Relaxed surfaces of Sc8CN3 (R-3m)

Miller indices refer to the conventional cell with roughly a = 6.5 Å, c = 16.1 Å. A slab's termination, or an adsorbate's site, needn't be the most stable one. Unless it was free, the lattice is the bulk crystal's, which may come from another functional.

A (0001) slab with O added as an adsorbate (2 C, 6 N, 1 O and 16 Sc atoms), relaxed in RPBE with the first 12 atoms held:
25
Lattice="6.5571 0 0 -3.2786 5.6786 0 0 0 22.8011" pbc="T T F"
Sc 1.623 0.937 6.181
Sc 4.934 0.937 6.181
Sc 0 3.786 6.223
Sc 3.279 3.804 6.181
C 3.279 1.893 7.403
N 0 1.895 7.455
N -1.638 4.731 7.455
N 1.638 4.731 7.455
Sc 0 0 8.654
Sc -1.636 2.841 8.665
Sc 1.636 2.841 8.665
Sc 0 5.675 8.665
Sc -1.638 4.732 11.585
Sc 0.022 1.917 11.662
Sc 3.246 1.912 11.684
Sc 1.629 4.701 11.662
N 3.285 0.002 12.832
N 1.638 2.84 12.827
N 4.919 2.832 12.832
C 6.54 0.01 12.854
Sc 4.908 0.952 14.08
Sc 1.644 0.851 14.184
Sc -0.073 3.828 14.168
Sc 3.363 3.829 14.184
O -1.61 4.715 15.142

A (01-12) slab (3 C, 9 N and 24 Sc atoms), relaxed in r2SCAN with the first 12 atoms held:
36
Lattice="6.4891 0 0 0 6.5523 0 0 0 26.5698" pbc="T T F"
Sc 0 0.055 12.075
Sc 3.245 0.053 12.06
N 1.622 5.071 12.133
N 4.867 5.071 12.133
Sc 0 3.537 12.205
Sc 3.245 3.535 12.191
N 0 3.465 14.438
C 3.245 3.465 14.438
Sc 1.613 5.01 14.367
Sc 4.876 5.01 14.367
Sc 1.613 1.92 14.509
Sc 4.876 1.92 14.509
Sc 3.245 3.228 7.514
Sc 0 0.252 7.623
N 1.633 1.795 7.57
N 4.856 1.795 7.57
Sc 0 3.225 7.555
Sc 3.245 0.247 7.67
C 0 0.138 9.815
N 3.245 0.138 9.828
Sc 1.632 1.694 9.803
Sc 4.857 1.694 9.803
Sc 1.635 5.149 9.874
Sc 4.854 5.149 9.874
N 1.621 1.842 16.75
N 4.868 1.842 16.75
Sc 0 3.382 16.696
Sc 3.245 3.385 16.706
Sc 0 0.294 16.774
Sc 3.245 0.305 16.758
N 3.245 0.189 18.947
Sc 1.633 1.744 18.921
Sc 4.856 1.744 18.921
C 0 0.193 18.996
Sc 1.635 5.287 19.069
Sc 4.854 5.287 19.069

A (02-21) slab (4 C, 12 N and 32 Sc atoms), relaxed in r2SCAN:
48
Lattice="6.4891 0 0 -3.2445 10.913 0 0 0 24.6391" pbc="T T F"
Sc 3.245 1.767 7.519
Sc -1.643 7.239 7.503
Sc 1.643 7.239 7.503
Sc 0 1.793 7.566
N 1.636 0.553 8.196
N 4.853 0.553 8.196
C 0 5.999 8.182
N 3.245 6.025 8.246
Sc 1.641 4.589 8.848
Sc 4.848 4.589 8.848
Sc 3.245 10.06 8.813
Sc 0 10.065 8.854
Sc 1.637 1.397 10.243
Sc 4.852 1.397 10.243
Sc 0 6.834 10.238
Sc 3.245 6.839 10.266
N -1.62 5.453 10.939
N 1.62 5.453 10.939
N 0 10.911 10.943
C 3.245 10.906 10.926
Sc 0 4.103 11.638
Sc 3.245 4.098 11.64
Sc -1.609 9.55 11.637
Sc 1.609 9.55 11.637
Sc 0 0.876 12.999
Sc 3.245 0.871 13.001
Sc -1.609 6.337 13.002
Sc 1.609 6.337 13.002
N 0 4.976 13.696
C 3.245 4.982 13.713
N -1.62 10.434 13.7
N 1.62 10.434 13.7
Sc 1.608 3.577 14.396
Sc 4.881 3.577 14.396
Sc 3.245 9.048 14.373
Sc 0 9.053 14.401
Sc 1.603 0.386 15.791
Sc 4.886 0.386 15.791
Sc 0 5.822 15.785
Sc 3.245 5.827 15.826
N 1.609 4.421 16.443
N 4.88 4.421 16.443
N 3.245 9.862 16.393
C 0 9.888 16.457
Sc 0 3.207 17.12
Sc 3.245 3.181 17.073
Sc -1.643 8.648 17.136
Sc 1.643 8.648 17.136

A (01-15) slab (4 C, 12 N and 32 Sc atoms), relaxed in r2SCAN with the first 20 atoms held:
48
Lattice="6.4891 0 0 3.2445 10.7991 0 0 0 25.8891" pbc="T T F"
N 1.622 4.539 10.851
N 4.867 4.539 10.851
Sc 6.489 5.957 11.44
Sc 3.245 5.953 11.454
Sc 1.631 0.675 11.654
Sc 4.858 0.675 11.654
N 3.245 2.102 12.249
C 6.489 2.102 12.249
Sc 1.631 3.53 12.844
Sc 4.858 3.53 12.844
Sc 6.489 9.05 13.045
Sc 3.245 9.046 13.059
N 4.867 10.464 13.648
N 8.111 10.464 13.648
Sc 3.245 1.083 14.237
Sc 6.489 1.079 14.251
Sc 4.858 6.6 14.451
Sc 8.12 6.6 14.451
N 3.245 8.027 15.047
C 6.489 8.027 15.047
Sc 3.245 8.093 7.55
Sc 6.489 8.076 7.599
N 4.877 9.51 8.177
N 8.101 9.51 8.177
Sc 3.245 0.039 8.709
Sc 6.489 0.012 8.743
Sc 4.888 5.592 8.834
Sc 8.091 5.592 8.834
C 3.245 6.993 9.454
N 6.489 7.013 9.483
Sc 4.872 8.419 10.123
Sc 8.106 8.419 10.123
Sc 6.489 3.121 10.249
Sc 3.245 3.108 10.286
Sc 4.857 9.47 15.626
Sc 8.121 9.47 15.626
Sc 3.245 4.147 15.785
Sc 6.489 4.162 15.779
N 4.862 5.558 16.413
N 8.116 5.558 16.413
Sc 3.245 6.968 17.036
Sc 6.489 6.963 17.067
Sc 1.61 1.729 17.21
Sc 4.879 1.729 17.21
C 3.245 3.089 17.747
N 6.489 3.097 17.696
Sc 1.609 4.52 18.329
Sc 4.88 4.52 18.329

A (13-44) slab (7 C, 21 N and 56 Sc atoms), relaxed in r2SCAN with the first 36 atoms held:
84
Lattice="9.2217 0 0 -0.1788 14.6221 0 0 0 25.8807" pbc="T T F"
Sc 0.05 0.661 11.097
N 2.283 0.748 11.129
Sc -0.039 7.981 11.08
N 2.194 8.059 11.129
Sc 4.516 0.834 11.162
Sc 4.427 8.137 11.178
Sc 6.886 5.78 11.811
Sc 6.811 13.09 11.81
C 9.132 5.871 11.856
Sc 2.156 5.962 11.901
N 9.043 13.182 11.856
Sc 2.053 13.275 11.902
Sc 4.616 3.605 12.534
N 6.849 3.683 12.583
Sc 9.082 3.762 12.632
Sc 4.527 10.908 12.55
N 6.76 10.994 12.583
Sc 8.993 11.081 12.616
Sc 2.32 1.405 13.265
C 4.566 1.496 13.31
Sc 2.245 8.714 13.264
N 4.477 8.807 13.31
Sc 6.812 1.586 13.355
Sc 6.708 8.899 13.356
Sc -0.039 6.533 14.004
N 2.194 6.619 14.037
Sc -0.129 13.852 13.988
N 2.104 13.93 14.037
Sc 4.427 6.705 14.069
Sc 4.337 14.008 14.086
Sc 6.901 4.339 14.718
Sc 6.797 11.652 14.719
N 9.132 4.431 14.764
Sc 2.142 4.524 14.809
C 9.043 11.742 14.764
Sc 2.067 11.833 14.809
Sc 2.474 4.078 7.44
Sc 6.72 4.271 7.544
C 4.603 4.141 7.613
Sc 0.116 2.03 8.206
N 2.288 2.163 8.292
Sc 4.524 2.152 8.377
Sc 7.172 7.166 8.844
Sc 6.848 14.476 8.946
C 9.208 0.001 8.981
Sc 1.985 7.331 9.018
Sc 2.232 0.067 9.057
N -0.038 7.164 9.104
N 6.88 5.123 9.546
Sc 4.634 5.016 9.595
Sc 4.562 12.335 9.646
Sc 9.129 5.121 9.707
N 6.733 12.474 9.74
Sc 8.991 12.523 9.771
Sc 2.336 2.826 10.403
N 4.568 2.918 10.427
Sc 6.813 3.003 10.433
Sc 2.269 10.213 10.443
C 4.448 10.318 10.445
Sc 6.692 10.373 10.465
Sc 4.657 2.109 15.448
N 6.89 2.15 15.435
Sc 9.018 2.29 15.473
Sc 4.513 9.504 15.458
N 6.757 9.576 15.455
Sc 9.009 9.65 15.504
Sc 2.161 14.581 16.105
N 4.593 0.019 16.198
Sc 6.758 0.148 16.196
Sc 2.183 7.369 16.176
Sc 6.728 7.5 16.308
C 4.455 7.371 16.383
N 2.118 5.326 16.76
Sc 0.105 5.159 16.894
Sc -0.103 12.455 16.855
N 2.125 12.511 16.925
Sc 4.271 12.637 16.936
Sc 4.151 5.3 17.046
Sc 6.815 10.398 17.469
Sc 1.967 10.484 17.642
N 9.027 10.377 17.653
N 6.747 8.474 18.268
Sc 4.686 8.302 18.357
Sc 8.803 8.453 18.444

A (13-44) slab (7 C, 21 N and 56 Sc atoms), relaxed in r2SCAN with the first 36 atoms held:
84
Lattice="9.2217 0 0 -0.1788 14.6221 0 0 0 25.898" pbc="T T F"
Sc -0.039 5.101 11.081
N 2.194 5.179 11.13
Sc -0.129 12.404 11.098
N 2.104 12.49 11.13
Sc 4.427 5.257 11.179
Sc 4.337 12.577 11.163
Sc 6.886 2.901 11.812
Sc 6.811 10.21 11.811
C 9.132 2.991 11.857
Sc 2.156 3.082 11.902
N 9.043 10.302 11.857
Sc 2.053 10.395 11.903
Sc 4.616 0.725 12.535
N 6.849 0.804 12.584
Sc 9.082 0.882 12.633
Sc 4.527 8.028 12.551
N 6.76 8.115 12.584
Sc 8.993 8.201 12.617
Sc 2.245 5.835 13.265
N 4.477 5.927 13.311
Sc 2.142 13.147 13.266
C 4.387 13.238 13.311
Sc 6.708 6.019 13.357
Sc 6.633 13.329 13.356
Sc -0.039 3.653 14.005
N 2.194 3.739 14.038
Sc -0.129 10.972 13.989
N 2.104 11.05 14.038
Sc 4.427 3.826 14.07
Sc 4.337 11.129 14.087
Sc 6.901 1.459 14.719
Sc 6.797 8.772 14.72
Sc 2.142 1.644 14.81
N 9.132 1.552 14.765
C 9.043 8.863 14.765
Sc 2.067 8.953 14.809
Sc 2.453 8.463 7.456
N 4.522 8.46 7.593
Sc 6.566 8.646 7.569
Sc 0.051 6.423 8.213
N 2.204 6.533 8.24
Sc 4.435 6.514 8.375
Sc 6.966 11.601 8.889
Sc 6.974 4.283 8.993
N 9.125 4.418 8.961
Sc 1.969 11.728 9.023
Sc 2.126 4.478 9.081
C 9.078 11.622 9.078
N 6.774 9.534 9.529
Sc 4.517 9.422 9.577
Sc 4.657 2.133 9.66
N 6.814 2.259 9.699
Sc 9.024 9.567 9.7
Sc 9.077 2.331 9.751
Sc 2.216 7.254 10.384
C 4.482 7.344 10.427
Sc 6.745 7.428 10.434
Sc 2.391 0.009 10.47
N 4.543 0.169 10.457
Sc 6.768 0.194 10.495
Sc 4.558 6.564 15.421
N 6.787 6.577 15.398
Sc 8.934 6.705 15.448
Sc 4.415 13.936 15.469
N 6.671 14.014 15.464
Sc 8.915 14.094 15.517
Sc 2.235 4.391 16.128
C 4.497 4.462 16.188
Sc 2.124 11.819 16.159
Sc 6.682 4.602 16.252
N 4.369 11.802 16.347
Sc 6.604 11.926 16.261
Sc -0.022 2.247 16.835
N 2.087 9.799 16.769
N 2.209 2.283 16.889
Sc 0.054 9.626 16.903
Sc 4.366 2.429 16.957
Sc 4.084 9.764 17.067
Sc 6.871 0.167 17.502
C 9.121 0.142 17.656
Sc 2.092 0.282 17.704
N 6.6 12.806 18.217
Sc 4.568 12.635 18.329
Sc 8.676 12.797 18.46

A (10-17) slab (5 C, 15 N and 40 Sc atoms), relaxed in r2SCAN with the first 24 atoms held:
60
Lattice="6.4891 0 0 -3.2445 14.1717 0 0 0 25.3397" pbc="T T F"
Sc -1.631 8.566 10.641
Sc 1.631 8.566 10.641
N 1.622 6.372 11.068
N 4.867 6.372 11.068
Sc 1.613 4.178 11.495
Sc 4.876 4.178 11.495
Sc 0 11.18 11.713
Sc 3.245 11.167 11.718
C 0 8.972 12.134
N 3.245 8.972 12.134
Sc 3.245 6.777 12.55
Sc 0 6.764 12.555
Sc -1.613 13.766 12.773
Sc 1.613 13.766 12.773
N -1.622 11.572 13.2
N 1.622 11.572 13.2
Sc -1.631 9.378 13.626
Sc 1.631 9.378 13.626
Sc 0 2.208 13.845
Sc 3.245 2.195 13.85
C 0 0 14.266
N 3.245 0 14.266
Sc 0 11.977 14.681
Sc 3.245 11.963 14.686
Sc 0 0.635 7.575
Sc 3.245 0.555 7.637
C 3.245 12.694 8.11
Sc 0 10.782 8.221
Sc 3.245 10.588 8.318
N 0 12.769 8.288
Sc 1.595 3.297 8.485
Sc 4.894 3.297 8.485
N 1.633 1.1 8.987
N 4.856 1.1 8.987
Sc -1.659 13.097 9.506
Sc 1.659 13.097 9.506
Sc 0 5.947 9.588
Sc 3.245 6.002 9.565
C 3.245 3.777 9.946
N 0 3.767 10.013
Sc 0 1.603 10.461
Sc 3.245 1.584 10.472
Sc 1.621 4.773 14.853
Sc 4.868 4.773 14.853
N 1.621 2.617 15.328
N 4.868 2.617 15.328
Sc 1.636 0.411 15.78
Sc 4.854 0.411 15.78
Sc 0 7.451 15.8
Sc 3.245 7.462 15.837
N 0 5.284 16.333
C 3.245 5.255 16.392
Sc 3.245 3.038 16.83
Sc 0 3.081 16.809
N -1.599 7.819 17.112
N 1.599 7.819 17.112
Sc -1.614 9.839 17.071
Sc 1.614 9.839 17.071
Sc 1.592 5.815 17.734
Sc 4.897 5.815 17.734

A (13-41) slab (7 C, 21 N and 56 Sc atoms), relaxed in r2SCAN with the first 32 atoms held:
84
Lattice="11.276 0 0 2.0134 11.2057 0 0 0 25.7925" pbc="T T F"
C 0 0 10.955
N 1.007 5.603 10.955
Sc 7.511 3.418 11.324
Sc 8.513 9.021 11.342
Sc 1.982 3.634 11.355
Sc 2.993 9.223 11.357
N 8.475 1.443 11.73
N 9.482 7.045 11.73
Sc 4.695 4.868 12.104
Sc 10.451 5.07 12.119
Sc 5.705 10.457 12.106
Sc 11.453 10.673 12.137
C 5.675 2.885 12.506
N 6.681 8.488 12.506
Sc 0.898 0.701 12.893
Sc 6.654 0.902 12.908
Sc 1.91 6.303 12.876
Sc 7.657 6.519 12.906
N 2.874 4.328 13.282
N 3.881 9.931 13.282
Sc 9.367 2.137 13.658
Sc 3.838 2.353 13.688
Sc 10.369 7.754 13.656
Sc 4.85 7.955 13.671
N 10.342 0.168 14.058
C 11.349 5.771 14.058
Sc 6.572 3.586 14.444
Sc 7.584 9.188 14.427
Sc 1.053 3.788 14.46
Sc 2.056 9.404 14.458
N 7.542 1.61 14.833
N 8.548 7.213 14.833
Sc 12.072 7.137 7.421
Sc 11.094 1.526 7.483
C 1.807 5.387 8.004
N 2.758 11.004 8.03
Sc 9.42 8.739 8.233
Sc 8.379 3.116 8.255
Sc 2.754 3.502 8.26
Sc 3.683 9.179 8.267
N 9.385 1.287 8.654
N 10.423 6.896 8.682
Sc 6.672 10.285 9.033
Sc 5.692 4.633 9.065
Sc 11.293 4.839 9.057
Sc 12.267 10.454 9.065
N 6.677 2.747 9.419
C 7.657 8.369 9.395
Sc 1.795 0.541 9.753
Sc 7.572 0.748 9.81
Sc 2.808 6.123 9.762
Sc 8.575 6.339 9.777
N 3.816 4.142 10.061
N 4.809 9.759 10.05
Sc 4.806 2.172 10.519
Sc 5.785 7.8 10.54
Sc 10.291 1.99 10.575
Sc 11.307 7.558 10.575
Sc 3.749 5.028 15.243
Sc 9.512 5.23 15.211
Sc 10.533 10.855 15.225
Sc 4.749 10.64 15.263
N 4.733 3.07 15.733
C 5.752 8.67 15.765
Sc 11.268 0.868 15.995
Sc 5.737 1.088 15.995
Sc 12.269 6.458 16.022
Sc 6.771 6.659 16.022
N 2.88 10.049 16.341
N 1.894 4.454 16.37
Sc 8.523 2.388 16.709
Sc 9.577 7.946 16.69
Sc 3.858 8.165 16.746
Sc 2.865 2.598 16.758
N 10.425 5.924 17.133
C 9.405 0.328 17.163
Sc 5.819 3.656 17.545
Sc 11.408 4.065 17.49
Sc 6.904 9.22 17.58
Sc 12.459 9.688 17.564
N 6.731 1.838 17.706
N 7.848 7.388 17.73
Sc 8.737 5.677 18.33
Sc 7.637 0.116 18.352

A (10-14) slab (4 C, 12 N and 32 Sc atoms), relaxed in r2SCAN:
48
Lattice="6.4891 0 0 0 9.2217 0 0 0 28.0033" pbc="T T F"
Sc 1.657 0.061 7.627
Sc 4.83 9.149 7.601
N 4.812 7.191 7.714
Sc 6.427 6.883 8.837
Sc 3.268 6.899 8.907
C 0.024 0.015 9.024
N 3.236 0.016 9.088
Sc 0.028 2.303 9.176
Sc 3.24 2.298 9.186
Sc 1.637 0.044 10.614
Sc 4.859 0.074 10.621
N 1.623 2.3 10.706
N 4.876 2.3 10.703
Sc 1.608 4.534 10.854
Sc 4.885 4.526 10.851
Sc 0.005 2.325 12.248
Sc 3.245 2.312 12.248
N 0 4.562 12.401
C 3.251 4.559 12.396
Sc 0.003 6.797 12.459
Sc 3.247 6.808 12.465
Sc 1.617 4.608 13.932
Sc 4.879 4.611 13.935
N 1.625 6.848 14.001
N 4.87 6.85 14.002
Sc 1.634 9.087 14.069
Sc 4.861 9.09 14.071
Sc 0.003 6.891 15.539
Sc 3.248 6.902 15.545
C 0.006 9.139 15.607
N 3.244 9.137 15.602
Sc 0.001 2.165 15.755
Sc 3.25 2.152 15.755
Sc 4.853 9.164 17.149
Sc 1.641 9.173 17.152
N 1.632 2.177 17.301
N 4.868 2.177 17.298
Sc 1.615 4.403 17.383
Sc 4.881 4.433 17.389
Sc 3.272 2.173 18.827
Sc 6.484 2.178 18.817
N 6.48 4.46 18.916
C 3.268 4.462 18.979
Sc 0.023 6.8 19.097
Sc 3.182 6.815 19.167
N 1.568 6.508 20.289
Sc 4.902 4.416 20.376
Sc 1.585 4.549 20.403

A (10-14) slab (4 C, 12 N and 32 Sc atoms), relaxed in r2SCAN with the first 18 atoms held:
48
Lattice="6.4891 0 0 0 9.2217 0 0 0 27.9114" pbc="T T F"
Sc 0 2.335 12.261
Sc 3.245 2.32 12.263
N 0 4.566 12.364
C 3.245 4.566 12.364
Sc 0 6.798 12.467
Sc 3.245 6.812 12.465
Sc 1.613 4.616 13.91
Sc 4.876 4.616 13.91
N 1.622 6.849 14.002
N 4.867 6.849 14.002
Sc 1.631 9.082 14.094
Sc 4.858 9.082 14.094
Sc 0 6.886 15.538
Sc 3.245 6.901 15.537
C 0 9.132 15.64
N 3.245 9.132 15.64
Sc 3.245 2.142 15.743
Sc 0 2.156 15.741
N 1.651 7.15 7.592
N 4.838 7.15 7.592
Sc 1.698 9.084 7.552
Sc 4.791 9.084 7.552
Sc 3.245 6.136 8.143
Sc 0 6.772 8.665
C 0 0.112 8.949
N 3.245 0.304 8.993
Sc 0 2.338 9.205
Sc 3.245 2.375 9.234
Sc 1.638 0.049 10.536
Sc 4.851 0.049 10.536
N 1.612 2.292 10.7
N 4.877 2.292 10.7
Sc 1.607 4.545 10.836
Sc 4.882 4.545 10.836
Sc 1.636 9.169 17.179
Sc 4.853 9.169 17.179
N 1.63 2.176 17.281
N 4.86 2.176 17.281
Sc 1.611 4.44 17.378
Sc 4.878 4.44 17.378
Sc 0 2.234 18.818
Sc 3.245 2.213 18.832
N 0 4.483 18.876
C 3.245 4.492 18.94
Sc 0 6.698 19.009
Sc 3.245 6.753 19.05
Sc 1.596 4.483 20.395
Sc 4.893 4.483 20.395

A (10-10) slab (6 C, 18 N and 48 Sc atoms), relaxed in r2SCAN with the first 36 atoms held:
72
Lattice="6.4891 0 0 0 16.1266 0 0 0 27.0813" pbc="T T F"
Sc 0 6.593 11.196
Sc 3.245 6.602 11.207
C 0 10.751 11.196
N 3.245 10.751 11.196
Sc 0 14.91 11.196
Sc 3.245 14.9 11.186
Sc 1.613 1.227 12.128
Sc 4.876 1.227 12.128
N 1.622 5.376 12.133
N 4.867 5.376 12.133
Sc 1.631 9.524 12.138
Sc 4.858 9.524 12.138
N 0 0 13.07
C 3.245 0 13.07
Sc 0 4.149 13.059
Sc 3.245 4.158 13.07
Sc 0 11.978 13.08
Sc 3.245 11.968 13.07
Sc 1.631 6.602 14.001
Sc 4.858 6.602 14.001
N 1.622 10.751 14.006
N 4.867 10.751 14.006
Sc 1.613 14.9 14.012
Sc 4.876 14.9 14.012
Sc 0 1.217 14.943
C 0 5.376 14.943
N 3.245 5.376 14.943
Sc 0 9.534 14.943
Sc 3.245 9.524 14.932
Sc 3.245 1.227 14.953
N 1.622 0 15.88
N 4.867 0 15.88
Sc 1.631 4.149 15.885
Sc 4.858 4.149 15.885
Sc 1.613 11.978 15.874
Sc 4.876 11.978 15.874
Sc 3.245 12.132 7.737
Sc 0 12.129 7.766
Sc 1.604 6.556 8.445
Sc 4.885 6.556 8.445
N 1.634 10.981 8.393
N 4.855 10.981 8.393
Sc 0 9.607 9.223
C 3.245 5.444 9.316
Sc 3.245 9.628 9.257
Sc 0 1.093 9.37
Sc 3.245 1.117 9.414
N 0 5.463 9.358
Sc 1.609 4.148 10.211
Sc 4.88 4.148 10.211
N 1.607 0.063 10.29
N 4.882 0.063 10.29
Sc 1.641 12.01 10.363
Sc 4.848 12.01 10.363
Sc 0 14.883 16.717
Sc 3.245 14.878 16.677
N 0 10.664 16.75
C 3.245 10.678 16.796
Sc 0 6.598 16.89
Sc 3.245 6.585 16.857
Sc 1.601 9.65 17.732
Sc 4.888 9.65 17.732
Sc 1.637 1.138 17.837
Sc 4.852 1.138 17.837
N 1.635 5.309 17.754
N 4.854 5.309 17.754
Sc 0 4.189 18.576
Sc 3.245 4.207 18.608
N 3.245 15.86 18.623
C 0 15.892 18.7
Sc 1.646 14.695 19.336
Sc 4.843 14.695 19.336

A (10-10) slab (6 C, 18 N and 48 Sc atoms), relaxed in r2SCAN:
72
Lattice="6.4891 0 0 0 16.1266 0 0 0 26.15" pbc="T T F"
Sc 1.654 6.432 7.482
Sc 4.828 6.479 7.512
N 1.566 10.491 7.81
Sc 3.173 9.436 8.276
N 3.238 5.383 8.438
C 6.487 5.371 8.378
Sc 0.031 9.413 8.366
Sc 3.242 1.089 8.48
Sc 6.488 1.122 8.518
Sc 1.635 4.093 9.298
Sc 4.846 4.096 9.291
Sc 1.61 11.851 9.268
Sc 4.893 11.889 9.348
N 1.633 0.006 9.363
N 4.853 0.003 9.36
C 3.296 10.683 10.234
Sc 0 6.552 10.258
Sc 3.242 6.568 10.278
N 6.48 10.678 10.282
Sc 3.245 14.908 10.294
Sc 6.485 14.893 10.257
Sc 1.636 1.242 11.214
Sc 4.85 1.243 11.214
N 1.619 5.329 11.194
N 4.867 5.331 11.194
Sc 1.629 9.492 11.232
Sc 4.894 9.475 11.226
Sc 3.243 4.136 12.13
Sc 6.487 4.14 12.131
Sc 0.019 11.967 12.108
Sc 3.263 11.965 12.108
C 6.488 16.118 12.149
N 3.243 16.125 12.165
Sc 1.61 6.596 13.057
Sc 4.878 6.593 13.058
N 1.642 10.747 13.073
N 4.886 10.755 13.077
Sc 1.634 14.909 13.092
Sc 4.854 14.906 13.093
Sc 3.243 1.235 14.019
Sc 6.487 1.24 14.02
C 3.243 5.384 14.001
N 6.487 5.377 13.984
Sc 0.018 9.537 14.042
Sc 3.264 9.535 14.042
Sc 1.606 4.133 14.936
Sc 4.88 4.134 14.936
Sc 1.649 12.027 14.924
Sc 4.874 12.01 14.918
N 1.622 0.045 14.956
N 4.863 0.046 14.956
Sc 0 6.594 15.856
Sc 3.241 6.609 15.892
C 0.051 10.819 15.916
N 3.236 10.824 15.868
Sc 6.487 14.935 15.872
Sc 3.244 14.95 15.892
N 1.608 5.373 16.79
N 4.877 5.37 16.787
Sc 1.649 9.613 16.802
Sc 1.602 1.28 16.859
Sc 4.879 1.283 16.851
Sc 4.855 9.652 16.882
Sc 3.243 4.254 17.632
Sc 6.487 4.286 17.67
N 6.482 16.12 17.712
C 3.243 0.005 17.772
Sc 3.275 12.089 17.784
Sc 6.417 12.066 17.873
N 4.811 11.011 18.34
Sc 1.583 15.023 18.638
Sc 4.898 15.07 18.668

A (21-31) slab (5 C, 15 N and 40 Sc atoms), relaxed in r2SCAN with the first 20 atoms held:
60
Lattice="6.5523 0 0 -3.0874 14.2068 0 0 0 25.4086" pbc="T T F"
N 3.339 4.489 11.122
N -1.481 11.592 11.122
Sc 3.412 2.315 11.632
Sc -1.419 9.419 11.641
Sc -0.071 2.188 11.662
Sc 1.671 9.28 11.674
C 0 0 12.175
N 1.732 7.103 12.175
Sc 4.884 4.788 12.709
Sc 1.794 4.926 12.676
Sc 0.053 11.892 12.718
Sc 3.535 12.019 12.688
N 4.946 2.615 13.228
N 0.126 9.718 13.228
Sc 5.007 0.442 13.747
Sc 0.198 7.544 13.738
Sc 1.545 0.303 13.779
Sc 3.269 7.417 13.768
C 3.339 5.23 14.281
N -1.481 12.333 14.281
Sc 3.186 5.826 7.546
Sc -1.673 12.93 7.577
C 3.299 3.813 8.131
N -1.558 10.997 8.184
Sc 3.281 1.682 8.439
Sc -1.547 8.904 8.396
Sc 1.722 8.449 8.545
Sc -0.042 1.352 8.573
N 1.844 6.386 9.075
N 3.531 13.483 9.051
Sc 4.854 4.04 9.581
Sc 1.772 4.221 9.579
Sc 0.028 11.191 9.584
Sc 3.5 11.341 9.615
C 0.089 8.954 9.932
N 4.905 1.828 9.965
Sc 0.206 6.794 10.534
Sc 1.919 13.902 10.537
Sc 3.315 6.683 10.642
Sc -1.503 13.798 10.629
Sc 3.367 3.003 14.762
Sc -1.441 10.132 14.777
Sc -0.079 2.909 14.855
Sc 1.671 10.001 14.874
N 0.031 0.781 15.449
N 1.765 7.872 15.443
Sc 4.916 5.482 15.841
Sc 1.803 5.655 15.82
Sc 0.075 12.616 15.832
Sc 3.534 12.772 15.774
N 4.854 3.318 16.353
C 0.043 10.432 16.396
Sc 4.985 1.263 16.855
Sc 0.153 8.323 16.882
Sc 1.627 0.85 16.998
Sc 3.374 7.917 16.997
N 3.368 5.845 17.245
N -1.503 12.99 17.208
Sc 3.445 3.88 17.792
Sc -1.426 11.028 17.834

A (11-26) slab (5 C, 15 N and 40 Sc atoms), relaxed in r2SCAN with the first 24 atoms held:
60
Lattice="9.2217 0 0 -4.5662 10.27 0 0 0 26.1097" pbc="T T F"
Sc 4.695 2.099 11.41
Sc 2.41 7.222 11.402
N 2.462 2.12 11.5
N 0.179 7.255 11.5
Sc 0.229 2.14 11.59
Sc -2.053 7.287 11.597
Sc 2.425 4.147 12.439
C 0.179 4.18 12.534
N -2.104 9.315 12.534
Sc 0.129 9.277 12.45
Sc 7.155 4.212 12.63
Sc 4.884 9.353 12.619
Sc 2.41 1.072 13.472
Sc 0.129 6.219 13.479
N 0.179 1.105 13.569
N -2.104 6.24 13.569
Sc 7.169 1.137 13.667
Sc 4.884 6.26 13.659
Sc 0.129 3.126 14.52
Sc -2.142 8.267 14.508
N 7.117 3.164 14.604
C 4.834 8.3 14.604
Sc 4.884 3.202 14.689
Sc 2.589 8.332 14.7
Sc 4.706 4.265 7.53
Sc 2.501 9.492 7.614
N 6.851 1.001 8.523
Sc 4.764 1.078 8.513
C 4.563 6.121 8.456
Sc 2.468 6.231 8.54
Sc 7.08 2.916 9.223
Sc 4.834 8.08 9.244
N 4.835 3.169 9.364
N 2.556 8.33 9.371
Sc 2.476 3.175 9.526
Sc 0.18 8.287 9.501
Sc 6.999 0.01 10.429
Sc 4.724 5.138 10.385
C 4.723 0.042 10.46
N 2.456 5.187 10.473
Sc 2.469 0.077 10.588
Sc 0.209 5.227 10.563
Sc 0.157 0.086 15.527
Sc -2.13 5.201 15.505
N 7.122 0.105 15.628
N 4.855 5.236 15.627
Sc 4.864 0.131 15.677
Sc 2.614 5.293 15.663
Sc 7.093 2.112 16.605
Sc 4.853 7.253 16.61
N 2.449 7.233 16.726
C 4.748 2.104 16.788
Sc 2.484 2.399 16.882
Sc 0.21 7.463 16.86
Sc 2.546 9.335 17.538
Sc 4.828 4.236 17.566
N 2.735 4.335 17.561
N 0.472 9.367 17.551
Sc 2.565 6.093 18.5
Sc 4.809 0.838 18.551
